Relaxed surfaces of TlNb13O33 (Pmmm)

Miller indices refer to the conventional cell with roughly a = 3.8 Å, b = 21.7 Å, c = 8.7 Å. A slab's termination, or an adsorbate's site, needn't be the most stable one. Unless it was free, the lattice is the bulk crystal's, which may come from another functional.

A (010) slab (26 Nb, 66 O and 2 Tl atoms), relaxed in r2SCAN:
94
Lattice="7.6279 0 0 0 8.742 0 0 0 36.3424" pbc="T T F"
Tl 0 4.371 7.693
O 1.747 2.838 9.058
O 5.88 2.838 9.058
O 1.747 5.904 9.058
O 5.88 5.904 9.058
O 1.88 0 9.424
O 5.748 0 9.424
Nb 1.89 1.688 10.332
Nb 5.738 1.688 10.332
Nb 1.89 7.054 10.332
Nb 5.738 7.054 10.332
O 3.814 1.406 10.92
O 3.814 7.336 10.92
O 0 1.381 10.992
O 0 7.361 10.992
O 1.906 2.985 11.984
O 5.721 2.985 11.984
O 1.906 5.757 11.984
O 5.721 5.757 11.984
O 1.909 0 12.198
O 5.719 0 12.198
Nb 0 0 12.688
Nb 3.814 0 12.668
Nb 1.906 4.371 13.101
Nb 5.722 4.371 13.101
O 3.814 4.371 13.75
O 0 4.371 13.753
O 0 1.404 13.899
O 3.814 1.402 13.875
O 0 7.338 13.899
O 3.814 7.34 13.875
O 1.907 2.955 14.965
O 5.721 2.955 14.965
O 1.907 5.787 14.965
O 5.721 5.787 14.965
Nb 0 2.679 15.431
Nb 3.814 2.679 15.421
Nb 0 6.063 15.431
Nb 3.814 6.063 15.421
O 0 4.371 16.361
O 3.814 4.371 16.352
O 0 1.447 16.782
O 3.814 1.443 16.767
O 0 7.295 16.782
O 3.814 7.299 16.767
Nb 0 0 18.175
O 1.907 0 18.171
Nb 3.814 0 18.167
O 5.721 0 18.171
O 0 1.443 19.576
O 3.814 1.447 19.56
O 0 7.299 19.576
O 3.814 7.295 19.56
O 0 4.371 19.99
O 3.814 4.371 19.981
Nb 0 2.679 20.921
Nb 3.814 2.679 20.911
Nb 0 6.063 20.921
Nb 3.814 6.063 20.911
O 1.907 2.955 21.377
O 5.721 2.955 21.377
O 1.907 5.787 21.377
O 5.721 5.787 21.377
O 3.814 1.404 22.444
O 3.814 7.338 22.444
O 0 1.402 22.467
O 0 7.34 22.467
O 0 4.371 22.593
O 3.814 4.371 22.589
Nb 1.908 4.371 23.241
Nb 5.72 4.371 23.241
Nb 0 0 23.675
Nb 3.814 0 23.654
O 1.905 0 24.144
O 5.723 0 24.144
O 1.907 2.985 24.358
O 5.72 2.985 24.358
O 1.907 5.757 24.358
O 5.72 5.757 24.358
O 0 1.406 25.422
O 3.814 1.381 25.35
O 0 7.336 25.422
O 3.814 7.361 25.35
Nb 1.924 1.688 26.01
Nb 5.704 1.688 26.01
Nb 1.924 7.054 26.01
Nb 5.704 7.054 26.01
O 1.934 0 26.918
O 5.694 0 26.918
O 2.066 2.838 27.284
O 5.561 2.838 27.284
O 2.066 5.904 27.284
O 5.561 5.904 27.284
Tl 3.814 4.371 28.649

A (110) slab (39 Nb, 99 O and 3 Tl atoms), relaxed in r2SCAN with the first 47 atoms held:
141
Lattice="8.742 0 0 0 21.8971 0 0 0 25.4888" pbc="T T F"
O 2.955 3.488 11.146
O 5.787 3.488 11.146
O 1.394 14.793 11.209
O 7.348 14.793 11.209
Nb 4.371 5.324 11.47
Nb 0 16.49 11.509
O 0 6.21 11.627
O 2.985 6.424 11.665
O 5.757 6.424 11.665
O 4.371 17.546 11.696
O 1.403 17.68 11.719
O 7.339 17.68 11.719
Nb 1.688 8.051 11.953
Nb 7.054 8.051 11.953
Nb 2.679 19.195 11.987
Nb 6.063 19.195 11.987
O 0 8.942 12.11
O 4.371 20.111 12.149
O 2.84 9.313 12.176
O 5.902 9.313 12.176
O 1.445 20.522 12.222
O 7.297 20.522 12.222
Nb 0 0 12.465
O 1.445 1.375 12.708
O 7.297 1.375 12.708
O 4.371 1.786 12.781
O 2.84 12.584 12.754
O 5.902 12.584 12.754
O 0 12.955 12.82
Nb 2.679 2.702 12.943
Nb 6.063 2.702 12.943
Nb 1.688 13.846 12.978
Nb 7.054 13.846 12.978
O 1.403 4.217 13.211
O 7.339 4.217 13.211
O 4.371 4.351 13.235
O 2.985 15.473 13.266
O 5.757 15.473 13.266
O 0 15.687 13.303
Nb 0 5.407 13.422
Nb 4.371 16.574 13.46
O 1.394 7.104 13.722
O 7.348 7.104 13.722
O 2.955 18.409 13.785
O 5.787 18.409 13.785
Tl 4.371 10.616 14.343
O 0 21.565 14.343
O 2.951 6.87 7.372
O 5.791 6.87 7.372
O 1.523 18.403 7.386
O 7.219 18.403 7.386
O 3.058 4.087 7.491
O 5.684 4.087 7.491
O 0 9.026 7.499
O 1.34 15.603 7.483
O 7.402 15.603 7.483
O 4.371 20.47 7.51
Nb 4.371 5.657 7.676
Nb 0 16.848 7.685
O 0 6.569 7.969
O 4.371 18.127 8.027
Nb 1.667 8.224 8.105
Nb 7.075 8.224 8.105
Nb 2.697 19.606 8.122
Nb 6.045 19.606 8.122
O 1.456 21.072 8.18
O 7.286 21.072 8.18
O 2.687 9.603 8.255
O 6.055 9.603 8.255
O 1.392 1.87 8.641
O 7.35 1.87 8.641
Nb 0 0.424 8.693
O 2.825 13.228 9.007
O 5.917 13.228 9.007
O 0 13.739 9.021
O 4.371 2.389 9.134
Nb 2.626 3.21 9.068
Nb 6.116 3.21 9.068
Nb 1.732 14.528 9.215
Nb 7.01 14.528 9.215
O 1.413 4.679 9.525
O 7.329 4.679 9.525
O 4.371 5.294 9.472
O 2.959 16.125 9.528
O 5.783 16.125 9.528
O 0 16.651 9.517
Nb 0 5.847 9.648
Nb 4.371 17.21 9.682
O 1.421 7.7 9.931
O 7.321 7.7 9.931
O 2.88 19.135 9.942
O 5.862 19.135 9.942
Tl 4.371 11.126 9.982
O 0 0.179 10.432
O 2.926 2.856 14.946
O 5.816 2.856 14.946
O 1.441 14.133 15.002
O 7.301 14.133 15.002
Nb 4.371 4.717 15.25
Nb 0 16.035 15.291
O 0 5.261 15.404
O 2.958 5.826 15.369
O 5.784 5.826 15.369
O 4.371 16.593 15.447
O 1.423 17.164 15.402
O 7.319 17.164 15.402
Nb 1.734 7.375 15.749
Nb 7.008 7.375 15.749
O 4.371 19.487 15.817
O 0 8.178 15.858
Nb 2.636 18.666 15.855
Nb 6.106 18.666 15.855
O 2.826 8.696 16.032
O 5.916 8.696 16.032
O 1.455 19.994 16.172
O 7.287 19.994 16.172
O 1.533 0.92 16.554
O 7.209 0.92 16.554
Nb 0 21.416 16.568
Nb 2.684 2.327 16.765
Nb 6.058 2.327 16.765
O 2.687 12.233 16.801
O 6.055 12.233 16.801
Nb 1.672 13.656 16.841
Nb 7.07 13.656 16.841
O 4.371 3.87 16.907
O 0 15.273 16.962
Nb 0 5.019 17.225
O 4.371 1.484 17.342
Nb 4.371 16.258 17.257
O 1.326 6.342 17.429
O 7.416 6.342 17.429
O 1.479 3.559 17.501
O 7.263 3.559 17.501
O 0 12.861 17.466
O 2.945 14.978 17.55
O 5.797 14.978 17.55
O 3.06 17.746 17.456
O 5.682 17.746 17.456
Tl 4.371 10.356 17.71
O 0 21.197 18.255

A (001) slab (26 Nb, 66 O and 2 Tl atoms), relaxed in r2SCAN with the first 63 atoms held:
94
Lattice="3.814 0 0 0 21.5624 0 0 0 33.6586" pbc="T T F"
O 0 4.283 11.633
O 0 7.214 11.624
O 0 14.348 11.624
O 0 17.28 11.633
O 0 1.396 11.675
O 0 20.166 11.675
Nb 1.907 7.839 11.918
Nb 1.907 13.724 11.918
Nb 0 2.744 12.909
Nb 0 18.818 12.909
O 1.907 9.121 13.07
O 1.907 12.442 13.07
O 1.907 3.205 13.185
O 1.907 6.187 13.215
O 1.907 15.376 13.215
O 1.907 18.357 13.185
O 0 1.814 14.601
O 0 4.419 14.601
Nb 1.907 5.069 14.601
Tl 0 10.781 14.601
Nb 1.907 16.493 14.601
O 0 17.144 14.601
O 0 19.749 14.601
O 1.907 3.205 16.017
O 1.907 6.187 15.987
O 1.907 15.376 15.987
O 1.907 18.357 16.017
O 1.907 9.121 16.132
O 1.907 12.442 16.132
Nb 0 2.744 16.293
Nb 0 18.818 16.293
Nb 1.907 7.839 17.284
Nb 1.907 13.724 17.284
O 0 1.396 17.527
O 0 20.166 17.527
O 0 4.283 17.569
O 0 7.214 17.578
O 0 14.348 17.578
O 0 17.28 17.569
Nb 0 0 18.972
O 1.907 0 18.972
Nb 0 5.491 18.972
O 1.907 5.969 18.972
O 1.907 8.743 18.972
O 1.907 12.819 18.972
O 1.907 15.593 18.972
Nb 0 16.071 18.972
O 0 1.396 20.417
O 0 4.283 20.375
O 0 7.214 20.366
O 0 14.348 20.366
O 0 17.28 20.375
O 0 20.166 20.417
Nb 1.907 7.839 20.66
Nb 1.907 13.724 20.66
Nb 0 2.744 21.651
Nb 0 18.818 21.651
O 1.907 9.121 21.812
O 1.907 12.442 21.812
O 1.907 3.205 21.927
O 1.907 18.357 21.927
O 1.907 6.187 21.957
O 1.907 15.376 21.957
O 1.907 8.798 7.272
O 1.907 12.764 7.272
O 0 6.99 8.606
Nb 1.907 7.748 8.601
Nb 1.907 13.815 8.601
O 0 14.572 8.606
O 0 3.963 8.913
O 0 17.599 8.913
O 1.907 0 9.96
Nb 0 5.294 10.003
O 1.907 5.894 10.02
O 1.907 15.668 10.02
Nb 0 16.268 10.003
O 1.907 8.759 10.172
O 1.907 12.803 10.172
Nb 0 0 10.472
Tl 0 10.781 22.957
O 0 1.707 23.288
O 0 19.855 23.288
O 0 4.435 23.374
O 0 17.128 23.374
Nb 1.907 5.152 23.479
Nb 1.907 16.411 23.479
O 1.907 6.31 24.746
O 1.907 15.252 24.746
Nb 0 2.657 24.929
O 1.907 3.367 24.922
O 1.907 18.195 24.922
Nb 0 18.905 24.929
O 0 1.542 26.199
O 0 20.021 26.199

A (121) slab (52 Nb, 132 O and 4 Tl atoms), relaxed in r2SCAN with the first 71 atoms held:
188
Lattice="9.5378 0 0 3.0503 22.6675 0 0 0 27.9611" pbc="T T F"
O 3.471 3.223 11.615
O 9.786 14.899 11.736
O 8.252 4.247 11.953
O 1.325 1.15 12.146
O 5.024 15.875 12.055
O 10.3 8.856 12.199
O 7.697 12.724 12.26
O 7.057 20.403 12.269
O 3.499 6.056 12.546
Nb 2.31 7.788 12.563
O 9.777 17.688 12.636
Nb 8.607 19.31 12.625
O 6.066 2.874 12.692
Nb 4.769 4.822 12.729
Tl 5.531 10.795 12.828
O 2.802 14.555 12.796
Nb 11.063 16.366 12.797
O 11.825 22.128 12.828
Nb 9.538 5.224 12.859
O 8.26 7.034 12.86
Nb 6.294 16.768 12.927
Nb 2.456 2.28 13.031
O 1.286 3.901 13.02
O 4.996 18.715 12.964
Nb 8.753 13.802 13.093
O 7.564 15.533 13.11
O 4.006 1.186 13.387
O 3.366 8.865 13.396
O 10.3 12.733 13.457
O 9.738 20.44 13.51
O 6.039 5.714 13.601
O 2.811 17.342 13.703
O 1.277 6.69 13.921
O 7.592 18.366 14.041
O 4.006 3.664 14.191
Nb 5.557 1.862 14.318
O 10.3 15.372 14.312
O 6.688 0.428 14.371
O 3.366 12.024 14.42
Nb 2.31 13.385 14.378
Nb 11.063 21.589 14.491
Nb 7.228 7.126 14.604
O 6.172 8.487 14.561
O 2.85 20.083 14.61
O 8.775 5.139 14.669
Nb 3.981 18.649 14.663
O 5.531 16.847 14.79
O 1.946 2.145 14.941
O 8.26 13.821 15.061
O 6.727 3.169 15.278
O 3.499 14.797 15.381
O 9.337 0.071 15.471
O 8.775 7.778 15.525
O 6.172 11.646 15.585
O 5.531 19.325 15.594
O 1.974 4.978 15.872
Nb 10.322 6.709 15.888
O 4.541 1.796 16.018
O 8.252 16.61 15.961
Nb 7.082 18.231 15.951
Nb 3.244 3.744 16.054
O 10.815 13.477 16.121
Nb 9.538 15.288 16.122
Nb 8.013 4.145 16.184
O 6.735 5.956 16.186
Tl 4.006 9.716 16.153
O 10.3 21.05 16.153
O 9.298 2.823 16.345
Nb 4.769 15.689 16.253
O 3.471 17.637 16.289
Nb 0.93 1.201 16.356
O 9.917 9.188 6.541
O 5.538 15.224 6.645
O 0.326 2.42 7.228
O 7.562 5.245 7.437
O 10.658 21.29 7.458
O 5.911 22.414 7.503
O 3.891 17.563 7.673
Nb 8.832 3.944 7.916
O 2.186 7.172 7.924
Nb 5.308 16.327 7.938
Nb 1.713 1.2 8.001
Nb 1.258 8.858 7.968
O 8.429 19.646 8.048
O 2.972 9.741 8.241
O 6.832 17.436 8.306
O 5.156 4.264 8.39
Nb 7.244 21.098 8.356
O 11.264 16.139 8.54
O 10.132 5.003 8.594
O 5.295 7.156 8.644
O 2.932 2.386 8.71
O 11.24 18.959 9.036
Nb 10.259 20.64 8.992
Nb 6.414 5.714 9.062
O 9.133 13.888 9.056
O 8.513 21.996 9.207
Nb 4.14 8.624 9.268
Nb 2.821 17.484 9.284
O 0.877 0.619 9.41
O 7.86 3.557 9.366
O 9.801 8.216 9.464
O 4.457 15.601 9.47
Nb 1.738 6.243 9.581
Nb 8.014 18.111 9.633
O 6.337 20.148 9.583
Nb 4.264 3.356 9.76
O 3.052 5.093 9.773
Nb 10.291 14.946 9.807
O 9.065 16.718 9.782
Tl 7.09 12.182 9.865
O 5.636 2.162 10.086
O 7.638 6.608 10.062
O 5.11 9.716 10.136
O 2.31 13.867 10.082
O 11.365 21.643 10.149
O 4.302 18.486 10.32
O 2.917 7.802 10.512
O 9.049 19.483 10.61
O 5.642 4.75 10.785
O 2.334 16.503 10.983
O 4.885 13.123 11.092
Nb 3.82 14.504 11.095
O 8.281 1.489 11.189
Nb 7.15 2.847 11.184
O 7.692 9.454 11.186
O 10.326 6.243 11.256
Nb 8.751 8.11 11.283
O 6.967 17.928 11.287
O 4.397 21.171 11.322
Nb 3.081 22.54 11.296
Nb 5.415 19.621 11.382
O 6.061 14.461 16.347
Nb 7.173 12.734 16.492
O 2.415 0.166 16.722
O 1.855 7.78 16.726
O 8.738 11.664 16.683
O 4.51 4.736 16.84
O 8.163 19.33 16.824
O 10.811 16.239 17.006
O 9.3 5.604 17.182
O 6.09 17.181 17.313
O 2.454 2.663 17.527
O 1.799 10.681 17.493
Nb 10.376 12.134 17.575
O 8.775 14.31 17.69
Nb 4.038 0.825 17.821
O 7.22 3.931 17.939
O 8.261 22.076 17.88
Nb 5.693 6.121 17.962
O 4.697 7.56 17.958
O 3.866 15.572 18.037
O 11.033 19.107 17.999
O 9.56 1.052 18.103
Nb 2.55 17.633 18.079
Nb 9.565 20.541 18.193
O 6.466 12.705 18.343
O 2.238 13.294 18.539
O 5.125 2.212 18.632
O 7.312 6.555 18.776
O 4.105 17.985 19.077
O 9.996 3.749 19.206
Nb 5.824 16.928 19.227
O 10.886 21.65 19.237
O 2.933 0.761 19.276
Nb 8.91 5.386 19.256
Tl 2.331 8.354 19.339
O 9.364 12.255 19.251
Nb 6.298 3.45 19.521
O 5.156 4.937 19.453
Nb 2.585 14.801 19.479
O 6.723 15.239 19.469
O 11.451 16.589 19.532
O 8.778 19.795 19.491
Nb 8.611 0.633 19.644
Nb 1.754 2.393 19.632
Nb 8.611 13.93 19.634
O 9.975 6.549 19.98
Nb 5.68 13.171 20.04
O 7.261 1.765 20.127
O 6.787 17.993 20.112
O 10.186 14.564 20.311
O 7.664 4.449 20.451
O 4.106 14.426 20.482
O 4.962 11.716 20.573
O 0.534 1.125 20.686
O 2.807 3.194 20.7
O 7.375 13.259 20.947

A (031) slab (26 Nb, 66 O and 2 Tl atoms), relaxed in r2SCAN with the first 38 atoms held:
94
Lattice="3.814 0 0 0 33.952 0 0 0 27.4431" pbc="T T F"
O 1.907 9.376 11.544
Nb 1.907 26.729 11.514
O 0 7.511 11.583
O 0 26.105 11.81
O 0 3.436 11.851
O 1.907 24.237 11.887
O 1.907 1.388 12.147
O 1.907 5.318 12.068
Nb 1.907 7.098 12.085
O 1.907 20.199 12.145
O 0 18.222 12.321
O 0 22.083 12.298
Nb 0 23.934 12.256
Nb 1.907 3.267 12.521
Nb 0 20.12 12.677
O 0 13.924 12.942
O 1.907 30.798 13.201
O 0 9.89 13.363
O 1.907 26.682 13.615
O 1.907 7.459 13.829
O 0 24.25 14.08
O 1.907 3.343 14.243
O 0 20.217 14.501
Nb 0 14.021 14.767
Nb 1.907 30.874 14.922
O 0 12.058 15.145
O 0 15.918 15.123
Nb 0 10.206 15.187
O 1.907 13.941 15.298
O 1.907 32.752 15.296
Nb 1.907 27.042 15.358
O 1.907 28.822 15.375
O 0 8.036 15.633
O 1.907 9.903 15.556
O 0 30.704 15.592
Nb 1.907 7.412 15.929
O 1.907 24.765 15.899
O 0 26.629 15.86
O 0 7.305 7.394
O 0 2.923 7.627
O 1.907 24.096 7.636
O 1.907 19.828 7.881
Nb 0 7.093 9.072
Nb 0 3.298 9.28
O 0 5.18 9.328
Nb 1.907 24.115 9.327
Nb 1.907 20.235 9.531
O 0 9.254 9.568
O 1.907 22.013 9.648
O 1.907 2.878 9.83
O 1.907 7.207 9.768
O 1.907 26.008 9.763
O 0 1.059 9.882
O 0 23.917 10.045
O 1.907 17.825 10.1
O 0 19.691 10.189
Nb 1.907 0.7 10.422
O 1.907 32.916 10.546
O 1.907 13.771 10.637
Nb 0 17.566 10.599
O 0 15.755 10.692
O 0 11.807 11.054
Nb 0 13.618 11.067
Tl 0 30.641 11.152
Nb 0 9.736 11.268
O 1.907 28.449 11.257
O 1.907 5.691 16.186
Nb 0 24.404 16.175
Tl 0 3.5 16.291
Nb 0 20.522 16.376
O 0 22.334 16.389
Nb 0 16.574 16.844
O 0 18.385 16.751
O 1.907 20.37 16.806
O 1.907 1.224 16.897
Nb 1.907 33.441 17.021
O 0 14.449 17.254
O 1.907 16.315 17.343
O 0 10.223 17.398
O 1.907 31.262 17.613
O 0 33.081 17.561
O 1.907 8.133 17.681
O 1.907 26.934 17.675
O 1.907 12.128 17.795
Nb 1.907 13.905 17.912
O 0 24.886 17.875
Nb 1.907 10.025 18.116
O 0 28.961 18.116
Nb 0 30.842 18.163
Nb 0 27.047 18.371
O 1.907 14.312 19.563
O 1.907 10.044 19.807
O 0 31.218 19.816
O 0 26.835 20.049

A (031) slab (39 Nb, 99 O and 3 Tl atoms), relaxed in r2SCAN with the first 41 atoms held:
141
Lattice="3.814 0 0 0 33.952 0 0 0 32.9951" pbc="T T F"
O 0 20.217 14.501
Nb 0 14.021 14.767
Nb 1.907 30.874 14.922
O 0 12.058 15.145
O 0 15.918 15.123
Nb 0 10.206 15.187
O 1.907 13.941 15.298
O 1.907 32.752 15.296
Nb 1.907 27.042 15.358
O 1.907 28.822 15.375
O 0 8.036 15.633
O 1.907 9.903 15.556
O 0 30.704 15.592
Nb 1.907 7.412 15.929
O 1.907 24.765 15.899
O 0 26.629 15.86
Nb 0 24.259 16.079
O 1.907 5.708 16.187
O 0 22.45 16.337
Tl 0 3.471 16.498
Nb 0 20.447 16.498
O 1.907 20.447 16.498
O 0 18.444 16.658
O 1.907 1.233 16.808
Nb 0 16.635 16.916
O 0 14.264 17.135
O 1.907 16.128 17.096
Nb 1.907 33.481 17.066
O 0 10.189 17.403
O 1.907 30.99 17.439
O 0 32.857 17.362
O 1.907 12.071 17.62
Nb 1.907 13.851 17.637
O 1.907 8.141 17.699
O 1.907 26.952 17.697
Nb 0 30.687 17.808
O 0 24.975 17.872
O 0 28.836 17.85
Nb 1.907 10.019 18.073
Nb 0 26.872 18.228
O 0 20.677 18.494
O 0 7.217 7.458
O 0 2.933 7.727
O 1.907 23.911 7.667
O 1.907 19.742 7.969
Nb 0 7.079 9.141
Nb 0 3.274 9.387
Nb 1.907 23.927 9.354
O 0 5.163 9.477
O 0 9.194 9.607
Nb 1.907 20.097 9.626
O 1.907 21.913 9.771
O 1.907 25.857 9.787
O 1.907 2.852 9.95
O 1.907 7.178 9.85
O 0 1.034 9.952
O 0 23.834 10.109
O 1.907 17.829 10.204
O 0 19.641 10.293
Nb 1.907 0.653 10.507
O 1.907 13.724 10.613
O 0 15.664 10.624
O 1.907 32.843 10.56
Nb 0 17.494 10.736
O 0 11.786 11.014
Nb 0 13.639 11.04
Tl 0 30.856 11.09
O 1.907 28.361 11.165
Nb 0 9.803 11.281
Nb 1.907 26.669 11.477
O 1.907 9.453 11.593
O 0 7.611 11.716
O 0 26.014 11.836
O 0 3.295 11.947
O 1.907 24.157 11.964
O 1.907 5.282 12.085
Nb 1.907 7.075 12.074
O 1.907 1.235 12.232
O 1.907 19.999 12.228
Nb 0 23.95 12.245
O 0 22.001 12.329
O 0 17.992 12.445
Nb 1.907 3.259 12.515
Nb 0 20.17 12.677
O 0 13.959 12.892
O 1.907 30.793 13.184
O 0 9.97 13.401
O 1.907 26.68 13.615
O 1.907 7.437 13.84
O 0 24.206 14.091
O 1.907 3.319 14.234
O 1.907 3.622 18.761
O 0 16.687 18.904
O 1.907 33.456 19.155
O 1.907 14.214 19.38
O 0 30.923 19.594
O 1.907 10.1 19.811
O 0 26.934 20.103
Nb 0 20.723 20.318
Nb 1.907 3.682 20.48
O 0 22.901 20.55
Nb 0 16.943 20.75
O 0 18.892 20.667
O 1.907 5.707 20.763
O 1.907 20.894 20.767
O 1.907 1.66 20.91
Nb 1.907 33.818 20.921
O 0 3.647 21.048
O 1.907 16.736 21.031
O 0 14.879 21.159
O 0 33.282 21.279
O 1.907 31.44 21.403
Nb 1.907 14.224 21.518
Nb 0 31.09 21.714
O 1.907 12.532 21.83
Tl 0 10.037 21.905
Nb 0 27.255 21.955
O 0 29.107 21.981
Nb 0 23.399 22.259
O 1.907 8.05 22.435
O 0 25.229 22.371
O 1.907 27.169 22.382
Nb 1.907 6.288 22.488
O 0 21.252 22.702
O 1.907 23.064 22.791
O 0 17.059 22.887
O 1.907 4.089 23.045
O 0 5.907 23.043
O 1.907 33.715 23.145
O 1.907 15.036 23.208
O 1.907 18.98 23.224
Nb 1.907 20.796 23.369
O 0 31.699 23.388
O 0 1.778 23.519
Nb 0 3.667 23.608
Nb 1.907 16.966 23.641
Nb 0 33.814 23.854
O 1.907 21.151 25.026
O 0 4.008 25.268
O 1.907 16.983 25.328
O 0 33.677 25.537

A (120) slab (39 Nb, 99 O and 3 Tl atoms), relaxed in r2SCAN with the first 56 atoms held:
141
Lattice="8.742 0 0 0 22.8718 0 0 0 26.7831" pbc="T T F"
O 1.403 4.038 11.224
O 7.339 4.038 11.224
O 4.371 4.166 11.27
Nb 0 5.177 11.627
Nb 0 16.423 11.56
O 0 22.236 11.594
O 4.371 17.434 11.918
O 1.403 17.562 11.963
O 7.339 17.562 11.963
O 2.84 12.365 12.148
O 5.902 12.365 12.148
O 1.394 6.801 12.202
O 7.348 6.801 12.202
O 0 12.721 12.273
Nb 2.679 19.013 12.476
Nb 6.063 19.013 12.476
Nb 1.688 13.574 12.575
Nb 7.054 13.574 12.575
O 2.955 2.386 12.663
O 5.787 2.386 12.663
O 4.371 19.89 12.787
O 1.445 20.284 12.926
O 7.297 20.284 12.926
O 2.985 15.131 13.126
O 5.757 15.131 13.126
O 0 15.337 13.199
Nb 4.371 4.143 13.284
Tl 4.371 10.164 13.392
Nb 0 21.6 13.392
Nb 4.371 16.185 13.499
O 0 4.991 13.584
O 2.985 5.196 13.657
O 5.757 5.196 13.657
O 1.445 0.044 13.857
O 7.297 0.044 13.857
O 4.371 0.438 13.996
O 2.955 17.942 14.12
O 5.787 17.942 14.12
Nb 1.688 6.754 14.208
Nb 7.054 6.754 14.208
Nb 2.679 1.315 14.307
Nb 6.063 1.315 14.307
O 0 7.607 14.51
O 2.84 7.963 14.636
O 5.902 7.963 14.636
O 1.394 13.527 14.581
O 7.348 13.527 14.581
O 1.403 2.766 14.82
O 7.339 2.766 14.82
O 4.371 2.894 14.865
Nb 0 3.905 15.223
Nb 0 15.151 15.156
O 0 20.964 15.189
O 4.371 16.162 15.513
O 1.403 16.29 15.559
O 7.339 16.29 15.559
O 1.332 16.205 7.458
O 7.41 16.205 7.458
O 0 0.404 7.825
Nb 0 17.448 7.876
O 1.473 18.969 7.875
O 7.269 18.969 7.875
O 4.371 18.538 8.379
O 4.371 20.968 8.365
O 2.824 13.599 8.583
O 5.918 13.599 8.583
O 0 14.111 8.678
Nb 2.671 20.067 8.794
Nb 6.071 20.067 8.794
Nb 1.732 14.881 8.954
Nb 7.01 14.881 8.954
O 3.045 3.771 9.107
O 5.697 3.771 9.107
O 1.541 21.43 9.244
O 7.201 21.43 9.244
Nb 0 22.834 9.469
Nb 4.371 5.12 9.62
O 2.975 6.489 9.625
O 5.767 6.489 9.625
O 2.952 16.348 9.59
O 5.79 16.348 9.59
O 0 16.875 9.64
Tl 4.371 11.697 9.762
Nb 4.371 17.429 9.854
O 0 8.621 10.019
O 1.447 1.325 10.075
O 7.295 1.325 10.075
O 0 6.177 10.073
O 4.371 1.745 10.401
Nb 1.669 7.69 10.476
Nb 7.073 7.69 10.476
O 2.926 19.208 10.493
O 5.816 19.208 10.493
Nb 2.637 2.595 10.575
Nb 6.105 2.595 10.575
O 2.655 9.028 10.962
O 6.087 9.028 10.962
O 1.369 14.773 10.986
O 7.373 14.773 10.986
O 1.37 5.536 15.84
O 7.372 5.536 15.84
O 2.682 11.308 15.939
O 6.06 11.308 15.939
Nb 2.636 17.741 16.173
Nb 6.106 17.741 16.173
O 2.883 1.03 16.327
O 5.859 1.03 16.327
Nb 1.662 12.66 16.296
Nb 7.08 12.66 16.296
O 4.371 18.601 16.356
O 0 11.713 16.717
O 0 14.164 16.734
O 1.383 19.025 16.753
O 7.36 19.025 16.753
Nb 4.371 2.851 16.921
Tl 4.371 8.737 16.867
Nb 0 20.461 16.9
Nb 4.371 15.211 17.145
O 0 3.397 17.16
O 2.972 13.904 17.156
O 5.77 13.904 17.156
O 2.963 3.91 17.251
O 5.779 3.91 17.251
O 3.042 16.63 17.649
O 5.7 16.63 17.649
O 1.444 21.638 17.614
O 7.298 21.638 17.614
Nb 1.731 5.423 17.823
Nb 7.011 5.423 17.823
Nb 2.684 0.194 18.001
Nb 6.058 0.194 18.001
O 0 6.153 18.198
O 2.82 6.698 18.192
O 5.922 6.698 18.192
O 4.371 1.657 18.38
O 4.371 22.124 18.446
O 1.514 1.244 18.943
O 7.228 1.244 18.943
Nb 0 2.861 18.923
O 1.343 4.041 19.347
O 7.399 4.041 19.347
